Relaxed surfaces of CN (R-3m)

Miller indices refer to the conventional cell with roughly a = 7.1 Å, c = 9.4 Å. A slab's termination, or an adsorbate's site, needn't be the most stable one. Unless it was free, the lattice is the bulk crystal's, which may come from another functional.

A (0001) slab (18 C and 18 N atoms), relaxed in r2SCAN+rVV10:
36
Lattice="7.0597 0 0 -3.5299 6.1139 0 0 0 19.1385" pbc="T T F"
C 3.53 0.746 6.487
N 2.346 1.354 6.485
N 4.714 1.354 6.485
N 0 2.709 6.522
C 2.411 2.684 6.487
C 4.648 2.684 6.487
C -1.116 3.431 6.522
C 1.116 3.431 6.522
N 3.53 3.405 6.485
N -1.184 4.759 6.522
N 1.184 4.759 6.522
C 0 5.365 6.522
C 1.118 0.645 9.534
C 5.942 0.645 9.534
N 0 1.367 9.533
C 3.53 4.823 9.534
N -2.346 5.43 9.533
N 2.346 5.43 9.533
N 3.53 0.671 9.605
C 2.412 1.393 9.604
C 4.648 1.393 9.604
N 2.346 2.721 9.605
N 4.714 2.721 9.605
C 3.53 3.329 9.604
C 0 2.787 12.617
N -1.184 3.392 12.617
N 1.184 3.392 12.617
C -1.116 4.72 12.617
C 1.116 4.72 12.617
N 0 5.443 12.617
N 1.184 0.684 12.653
N 5.876 0.684 12.653
C 0 1.291 12.652
N 3.53 4.747 12.653
C -2.411 5.468 12.652
C 2.411 5.468 12.652

A (0001) slab with CO added as an adsorbate (19 C, 18 N and 1 O atoms), relaxed in r2SCAN+rVV10 with the first 24 atoms held:
38
Lattice="7.0597 0 0 -3.5299 6.1139 0 0 0 19.1385" pbc="T T F"
C 3.53 0.746 5.237
N 2.346 1.354 5.235
N 4.714 1.354 5.235
C 2.411 2.684 5.237
C 4.648 2.684 5.237
N 3.53 3.405 5.235
N 0 2.709 5.272
C -1.116 3.431 5.272
C 1.116 3.431 5.272
N -1.184 4.759 5.272
N 1.184 4.759 5.272
C 0 5.365 5.272
C 1.118 0.645 8.284
C 5.942 0.645 8.284
N 0 1.367 8.283
C 3.53 4.823 8.284
N -2.346 5.43 8.283
N 2.346 5.43 8.283
N 3.53 0.671 8.355
C 2.412 1.393 8.354
C 4.648 1.393 8.354
N 2.346 2.721 8.355
N 4.714 2.721 8.355
C 3.53 3.329 8.354
N 5.128 1.528 11.213
C -0.872 3.676 11.232
N -1.934 4.385 11.181
C -0.873 2.24 11.259
N 3.006 0.154 11.412
C 5.324 0.18 11.369
C 0.574 0.378 11.432
N 0.437 4.103 11.434
C 0.577 5.533 11.416
C -1.729 5.728 11.351
N 3.012 5.76 11.407
N 0.439 1.816 11.472
C 1.291 2.962 11.692
O 2.412 2.971 12.086

A (0001) slab with CO added as an adsorbate (19 C, 18 N and 1 O atoms), relaxed in r2SCAN+rVV10 with the first 24 atoms held:
38
Lattice="7.0597 0 0 -3.5299 6.1139 0 0 0 19.1385" pbc="T T F"
C 3.53 0.746 5.237
N 2.346 1.354 5.235
N 4.714 1.354 5.235
C 2.411 2.684 5.237
C 4.648 2.684 5.237
N 3.53 3.405 5.235
N 0 2.709 5.272
C -1.116 3.431 5.272
C 1.116 3.431 5.272
N -1.184 4.759 5.272
N 1.184 4.759 5.272
C 0 5.365 5.272
C 1.118 0.645 8.284
C 5.942 0.645 8.284
N 0 1.367 8.283
C 3.53 4.823 8.284
N -2.346 5.43 8.283
N 2.346 5.43 8.283
N 3.53 0.671 8.355
C 2.412 1.393 8.354
C 4.648 1.393 8.354
N 2.346 2.721 8.355
N 4.714 2.721 8.355
C 3.53 3.329 8.354
C -0.968 5.198 11.346
C 1.265 5.199 11.343
N 3.678 5.229 11.335
N 0.148 5.92 11.308
N 1.333 1.163 11.417
N 6.025 1.164 11.416
C 0.149 1.772 11.414
C 0.149 3.267 11.382
N -1.036 3.871 11.387
N 1.333 3.872 11.372
C -2.263 5.948 11.376
C 2.56 5.949 11.376
C 3.801 1.833 13.648
O 3.61 2.941 13.565

A (0001) slab (18 C and 18 N atoms), relaxed in r2SCAN+rVV10 with the first 24 atoms held:
36
Lattice="7.0597 0 0 -3.5299 6.1139 0 0 0 19.1385" pbc="T T F"
C 3.53 0.746 5.237
N 2.346 1.354 5.235
N 4.714 1.354 5.235
C 2.411 2.684 5.237
C 4.648 2.684 5.237
N 3.53 3.405 5.235
N 0 2.709 5.272
C -1.116 3.431 5.272
C 1.116 3.431 5.272
N -1.184 4.759 5.272
N 1.184 4.759 5.272
C 0 5.365 5.272
C 1.118 0.645 8.284
C 5.942 0.645 8.284
N 0 1.367 8.283
C 3.53 4.823 8.284
N -2.346 5.43 8.283
N 2.346 5.43 8.283
N 3.53 0.671 8.355
C 2.412 1.393 8.354
C 4.648 1.393 8.354
N 2.346 2.721 8.355
N 4.714 2.721 8.355
C 3.53 3.329 8.354
C -0.357 3.241 11.335
N -1.541 3.846 11.344
N 0.827 3.847 11.336
C 0.759 5.173 11.346
N 0.826 1.139 11.388
N 5.519 1.138 11.354
C -0.357 1.746 11.364
C -1.473 5.174 11.359
N 3.172 5.202 11.39
C -2.77 5.923 11.392
N -0.357 5.897 11.361
C 2.054 5.922 11.372

A (0001) slab (18 C and 18 N atoms), relaxed in HSE06+D4 with the first 24 atoms held:
36
Lattice="7.0597 0 0 -3.5299 6.1139 0 0 0 19.1385" pbc="T T F"
C 3.53 0.746 5.237
N 2.346 1.354 5.235
N 4.714 1.354 5.235
C 2.411 2.684 5.237
C 4.648 2.684 5.237
N 3.53 3.405 5.235
N 0 2.709 5.272
C -1.116 3.431 5.272
C 1.116 3.431 5.272
N -1.184 4.759 5.272
N 1.184 4.759 5.272
C 0 5.365 5.272
C 1.118 0.645 8.284
C 5.942 0.645 8.284
N 0 1.367 8.283
C 3.53 4.823 8.284
N -2.346 5.43 8.283
N 2.346 5.43 8.283
N 3.53 0.671 8.355
C 2.412 1.393 8.354
C 4.648 1.393 8.354
N 2.346 2.721 8.355
N 4.714 2.721 8.355
C 3.53 3.329 8.354
N -1.177 3.396 11.45
N 1.177 3.396 11.45
N 0 5.435 11.45
N 1.177 0.679 11.476
N 5.883 0.679 11.476
C 0 1.289 11.476
C 0 2.79 11.451
C -1.114 4.719 11.451
C 1.114 4.719 11.451
N 3.53 4.755 11.476
C -2.414 5.47 11.476
C 2.414 5.47 11.476

A (0001) slab with CO added as an adsorbate (19 C, 18 N and 1 O atoms), relaxed in HSE06+D4 with the first 24 atoms held:
38
Lattice="7.0597 0 0 -3.5299 6.1139 0 0 0 19.1385" pbc="T T F"
C 3.53 0.746 5.237
N 2.346 1.354 5.235
N 4.714 1.354 5.235
C 2.411 2.684 5.237
C 4.648 2.684 5.237
N 3.53 3.405 5.235
N 0 2.709 5.272
C -1.116 3.431 5.272
C 1.116 3.431 5.272
N -1.184 4.759 5.272
N 1.184 4.759 5.272
C 0 5.365 5.272
C 1.118 0.645 8.284
C 5.942 0.645 8.284
N 0 1.367 8.283
C 3.53 4.823 8.284
N -2.346 5.43 8.283
N 2.346 5.43 8.283
N 3.53 0.671 8.355
C 2.412 1.393 8.354
C 4.648 1.393 8.354
N 2.346 2.721 8.355
N 4.714 2.721 8.355
C 3.53 3.329 8.354
N -2.024 4.293 11.218
N 5.045 1.417 11.288
C -0.971 2.137 11.32
C -0.965 3.575 11.28
C 5.225 0.067 11.412
C 0.502 5.419 11.448
C -1.799 5.617 11.385
N 2.943 5.67 11.428
N 2.908 0.046 11.471
C 0.474 0.28 11.468
N 0.352 1.718 11.516
N 0.33 4.003 11.454
C 1.189 2.844 11.713
O 2.309 2.886 12.084
